Relaxed structures from a DFT study of these cases:
- solid Zr(C14H25N2)2(NMe2)2 (C14H25N2 has SMILES CC(=NC1CCCCC1)[N-]C1CCCCC1); molecular crystal, 4 formula units per primitive cell
- gaseous Zr(C14H25N2)2(NMe2)2 (C14H25N2 has SMILES CC(=NC1CCCCC1)[N-]C1CCCCC1); 4 formula units per primitive cell

They can include metastable forms, forms that only their symmetry keeps from distorting, and reference structures, such as a clean host or a free molecule. Many lattices were held, and may come from another functional.

The crystal (ZrC32H62N6), relaxed in rev-vdW-DF2 with the lattice free:
{"group": "P2_1/c", "cell": {"a": 10.312, "b": 31.892, "c": 10.388, "beta": 102.72}, "sites": [["C", "4e", 0.0138, 0.1128, 0.4975], ["C", "4e", 0.0227, 0.564, 0.2507], ["C", "4e", 0.0374, 0.1255, 0.9567], ["C", "4e", 0.1093, 0.1677, 0.9802], ["C", "4e", 0.1139, 0.079, 0.479], ["C", "4e", 0.1148, 0.075, 0.3316], ["C", "4e", 0.1219, 0.7056, 0.8665], ["C", "4e", 0.1234, 0.5977, 0.2336], ["C", "4e", 0.1249, 0.6036, 0.0875], ["C", "4e", 0.1377, 0.7474, 0.3452], ["C", "4e", 0.1381, 0.0895, 0.9742], ["C", "4e", 0.179, 0.5405, 0.74], ["C", "4e", 0.1819, 0.5312, 0.596], ["C", "4e", 0.1957, 0.7394, 0.2238], ["C", "4e", 0.2006, 0.2019, 0.3925], ["C", "4e", 0.2067, 0.1726, 0.8895], ["C", "4e", 0.2346, 0.0943, 0.8822], ["C", "4e", 0.2533, 0.6822, 0.8758], ["C", "4e", 0.278, 0.2277, 0.6123], ["C", "4e", 0.2919, 0.0118, 0.605], ["C", "4e", 0.3009, 0.5659, 0.8065], ["C", "4e", 0.3077, 0.1365, 0.9034], ["C", "4e", 0.3087, 0.6891, 0.7522], ["C", "4e", 0.3114, 0.5096, 0.5845], ["C", "4e", 0.3259, 0.7365, 0.7319], ["C", "4e", 0.3342, 0.057, 0.5993], ["C", "4e", 0.4171, 0.6678, 0.5172], ["C", "4e", 0.4312, 0.5442, 0.7973], ["C", "4e", 0.4325, 0.5354, 0.6519], ["C", "4e", 0.4805, 0.1695, 0.3231], ["C", "4e", 0.4854, 0.0953, 0.3407], ["C", "4e", 0.4881, 0.6592, 0.6581], ["H", "4e", 0.0099, 0.1149, 0.6027], ["H", "4e", 0.0192, 0.5603, 0.3552], ["H", "4e", 0.0247, 0.6248, 0.6451], ["H", "4e", 0.0311, 0.6218, 0.476], ["H", "4e", 0.0374, 0.1939, 0.9648], ["H", "4e", 0.0413, 0.7311, 0.3349], ["H", "4e", 0.0467, 0.6928, 0.783], ["H", "4e", 0.0501, 0.1435, 0.4707], ["H", "4e", 0.0543, 0.5333, 0.2182], ["H", "4e", 0.0778, 0.0488, 0.5117], ["H", "4e", 0.0834, 0.6999, 0.956], ["H", "4e", 0.0869, 0.059, 0.9565], ["H", "4e", 0.087, 0.5574, 0.7461], ["H", "4e", 0.0951, 0.2075, 0.3972], ["H", "4e", 0.0957, 0.5118, 0.5492], ["H", "4e", 0.0962, 0.6278, 0.2742], ["H", "4e", 0.1224, 0.7495, 0.1345], ["H", "4e", 0.1488, 0.1053, 0.2985], ["H", "4e", 0.152, 0.1734, 0.7851], ["H", "4e", 0.1638, 0.5746, 0.0509], ["H", "4e", 0.164, 0.1697, 0.0846], ["H", "4e", 0.1733, 0.5612, 0.5411], ["H", "4e", 0.1746, 0.2344, 0.6217], ["H", "4e", 0.1767, 0.5105, 0.7929], ["H", "4e", 0.1801, 0.0926, 0.7781], ["H", "4e", 0.1899, 0.0516, 0.3189], ["H", "4e", 0.1944, 0.6289, 0.0761], ["H", "4e", 0.1947, 0.0891, 0.0781], ["H", "4e", 0.2027, 0.1754, 0.3249], ["H", "4e", 0.2052, 0.734, 0.4334], ["H", "4e", 0.2119, 0.7055, 0.2116], ["H", "4e", 0.2241, 0.5896, 0.2906], ["H", "4e", 0.2263, 0.0087, 0.6754], ["H", "4e", 0.2324, 0.6772, 0.667], ["H", "4e", 0.2337, 0.2303, 0.3469], ["H", "4e", 0.2351, 0.001, 0.5084], ["H", "4e", 0.241, 0.6484, 0.8903], ["H", "4e", 0.2609, 0.2026, 0.9083], ["H", "4e", 0.299, 0.5969, 0.7582], ["H", "4e", 0.3015, 0.572, 0.9112], ["H", "4e", 0.308, 0.0686, 0.8975], ["H", "4e", 0.3114, 0.6747, 0.5088], ["H", "4e", 0.3125, 0.5044, 0.4795], ["H", "4e", 0.3166, 0.0218, 0.1307], ["H", "4e", 0.3177, 0.2427, 0.079], ["H", "4e", 0.3277, 0.6935, 0.9626], ["H", "4e", 0.3375, 0.2206, 0.7116], ["H", "4e", 0.365, 0.742, 0.6425], ["H", "4e", 0.3675, 0.1368, 0.0063], ["H", "4e", 0.3773, 0.5092, 0.1366], ["H", "4e", 0.4031, 0.748, 0.8163], ["H", "4e", 0.4126, 0.5944, 0.1784], ["H", "4e", 0.4128, 0.1683, 0.2235], ["H", "4e", 0.4152, 0.0915, 0.2431], ["H", "4e", 0.4163, 0.6701, 0.1932], ["H", "4e", 0.4251, 0.6405, 0.4544], ["H", "4e", 0.4334, 0.566, 0.6013], ["H", "4e", 0.434, 0.5134, 0.8486], ["H", "4e", 0.4624, 0.6947, 0.4762], ["H", "4e", 0.4628, 0.1994, 0.3694], ["H", "4e", 0.4737, 0.068, 0.4021], ["H", "4e", 0.4746, 0.0191, 0.8546], ["N", "4e", 0.2471, 0.088, 0.5548], ["N", "4e", 0.2834, 0.1933, 0.5217], ["N", "4e", 0.3911, 0.1427, 0.8092], ["N", "4e", 0.4335, 0.6666, 0.7635], ["N", "4e", 0.4587, 0.0705, 0.6384], ["N", "4e", 0.4605, 0.1341, 0.4044], ["Zr", "4e", 0.3985, 0.14, 0.584]]}

A free molecule (32 C, 62 H, 6 N and 1 Zr atoms), relaxed in rev-vdW-DF2:
101
pbc="F F F"
H 0.779 1.644 4.128
H -0.453 1.812 2.842
H 0.829 3.048 3.029
H 3.12 2.495 2.432
H 3.511 0.859 1.821
H 3.075 1.101 3.542
H 2.826 -2.936 2.147
H 2.495 -1.347 2.899
H 4.045 -1.639 2.053
H 4.065 -1.789 -0.384
H 2.532 -1.624 -1.293
H 2.851 -3.1 -0.336
H -3.217 -0.48 3.03
H -3.778 -1.063 1.452
H -3.817 0.68 1.816
H 0.398 1.821 -3.721
H 0.616 0.142 -4.269
H -0.964 0.674 -3.664
H -2.361 4.005 -2.418
H -3.609 5.106 -1.807
H -0.249 -5.333 4.77
H 0.98 -4.245 4.1
H 5.055 3.605 -1.406
H 4.719 5.106 -2.287
H -2.112 -4.66 -1.244
H -2.791 -5.112 -2.817
H -2.763 4.824 0.518
H -1.445 5.355 -0.537
H -4.626 3.264 -0.475
H -4.521 2.785 -2.175
H -0.442 -3.02 5.746
H -1.9 -3.468 4.847
H -0.07 -5.578 2.27
H -1.676 -5.014 2.757
H 2.366 5.094 -1.474
H 3.471 4.995 -0.094
H 4.638 3.086 -3.8
H 3.084 3.931 -3.742
H -0.274 -5.187 -2.847
H -0.906 -3.995 -3.993
H -3.923 -3.066 -1.88
H -3.101 -2.712 -3.408
H -0.692 3.486 0.961
H -0.618 3.003 -0.743
H -3.757 0.926 -0.672
H -2.429 1.483 -1.706
H 0.402 -1.709 3.787
H -1.202 -1.133 4.262
H -0.872 -3.692 0.81
H 0.611 -3.251 1.667
H 3.155 2.512 0.009
H 1.602 3.343 0.165
H 2.748 1.463 -3.552
H 3.804 1.398 -2.132
H 0.213 -3.388 -1.182
H 1.003 -3.021 -2.723
H -2.624 -0.919 -1.732
H -1.999 -2.116 -0.587
H -2.879 2.344 1.196
H -2.239 -2.491 2.452
H 1.197 3.002 -2.281
H -0.822 -1.483 -3.332
N 1.454 1.201 2.163
N 2.353 -1.359 0.796
N -1.389 0.918 0.706
N -0.926 -1.098 1.558
N 1.254 1.126 -1.289
N 0.098 -0.774 -1.56
C 0.611 1.957 3.075
C 2.85 1.418 2.5
C 2.951 -1.837 2.026
C 2.973 -1.995 -0.356
C -3.241 -0.242 1.956
C 0.122 0.78 -3.519
C -3.007 4.22 -1.545
C -0.108 -4.445 4.131
C 4.264 4.162 -1.943
C -2.203 -4.336 -2.299
C -2.123 4.51 -0.329
C -3.913 3.014 -1.284
C -0.824 -3.233 4.734
C -0.609 -4.722 2.711
C 3.109 4.441 -0.976
C 3.791 3.329 -3.138
C -0.806 -4.223 -2.914
C -2.927 -2.988 -2.35
C -1.312 3.276 0.073
C -3.095 1.785 -0.875
C -0.664 -2.001 3.84
C -0.457 -3.492 1.812
C 2.429 3.143 -0.535
C 3.093 2.044 -2.681
C 0.018 -3.123 -2.237
C -2.109 -1.891 -1.663
C -2.209 2.064 0.353
C -1.154 -2.259 2.403
C 1.914 2.344 -1.736
C -0.7 -1.763 -2.266
C -1.843 -0.126 1.398
C 0.504 0.359 -2.117
Zr 0.775 -0.001 0.581

A free molecule (32 C, 62 H, 6 N and 1 Zr atoms), relaxed in rev-vdW-DF2:
101
pbc="F F F"
H -3.087 -2.459 -1.975
H -1.304 -2.304 -1.978
H -2.276 -1.487 -3.236
H -4.466 -0.563 -1.332
H -3.691 0.441 -2.583
H -3.682 0.981 -0.877
H -3.525 -0.277 2.826
H -3.656 -0.814 1.124
H -4.336 0.763 1.628
H -2.832 2.593 2.175
H -1.062 2.357 2.058
H -1.983 1.584 3.38
H 2.353 -3.437 0.725
H 2.058 -3.686 -1.015
H 0.927 -4.347 0.188
H 2.453 3.327 -0.887
H 1.109 4.3 -0.257
H 2.287 3.587 0.869
H 2.177 0.574 -4.877
H 3.666 -0.197 -5.452
H -2.769 -4.496 4.774
H -3.301 -3.107 3.809
H -3.405 3.26 -3.584
H -2.876 4.625 -4.584
H 2.472 -0.68 4.721
H 4.03 0.022 5.193
H 2.986 -2.357 -4.423
H 1.718 -1.792 -5.52
H 4.4 -0.6 -3.106
H 4.069 1.122 -3.346
H -3.126 -5.135 2.365
H -1.439 -5.359 2.852
H -1.405 -2.445 5.29
H -0.402 -3.739 4.617
H -0.541 3.76 -4.585
H -1.645 2.514 -5.188
H -3.042 5.276 -2.157
H -1.382 5.423 -2.757
H 2.164 1.704 5.39
H 3.381 2.212 4.208
H 4.229 -1.311 3.067
H 4.622 0.394 2.802
H 0.75 -2.616 -3.348
H 0.398 -0.897 -3.593
H 3.069 0.306 -1.187
H 1.809 0.868 -2.297
H -2.561 -2.941 1.298
H -1.551 -4.227 0.621
H 0.176 -1.567 3.542
H -1.508 -1.31 3.066
H -1.649 1.382 -2.96
H 0.009 1.563 -3.548
H -1.395 4.294 -0.522
H -2.506 3.057 -1.128
H 0.679 0.873 3.557
H 1.091 2.574 3.286
H 3.124 -0.447 0.978
H 1.918 -0.953 2.172
H 2.656 -2.028 -1.864
H 0.318 -3.567 2.128
H 0.336 3.552 -2.15
H 2.864 1.902 1.678
N -2.338 -0.591 -1.3
N -2.216 0.694 1.453
N 0.881 -1.26 -0.996
N -0.138 -1.921 0.882
N -0.109 1.926 -0.874
N 1.003 1.217 0.933
C -2.242 -1.759 -2.158
C -3.595 0.099 -1.529
C -3.485 0.062 1.767
C -2.01 1.856 2.301
C 1.572 -3.49 -0.053
C 1.729 3.415 -0.058
C 2.924 -0.207 -4.637
C -2.463 -3.813 3.965
C -2.548 3.927 -3.796
C 3.235 0.067 4.43
C 2.224 -1.567 -4.567
C 3.59 0.129 -3.3
C -2.216 -4.592 2.67
C -1.214 -3.026 4.372
C -1.366 3.085 -4.286
C -2.18 4.692 -2.522
C 2.595 1.457 4.404
C 3.794 -0.298 3.051
C 1.218 -1.617 -3.413
C 2.578 0.089 -2.151
C -1.757 -3.66 1.546
C -0.75 -2.092 3.251
C -0.871 2.129 -3.197
C -1.688 3.738 -1.43
C 1.517 1.555 3.321
C 2.71 -0.21 1.973
C 1.868 -1.272 -2.062
C -0.507 -2.85 1.938
C -0.506 2.873 -1.904
C 2.058 1.182 1.93
C 0.77 -2.21 -0.075
C 0.873 2.173 0.02
Zr -0.836 0.019 0.028
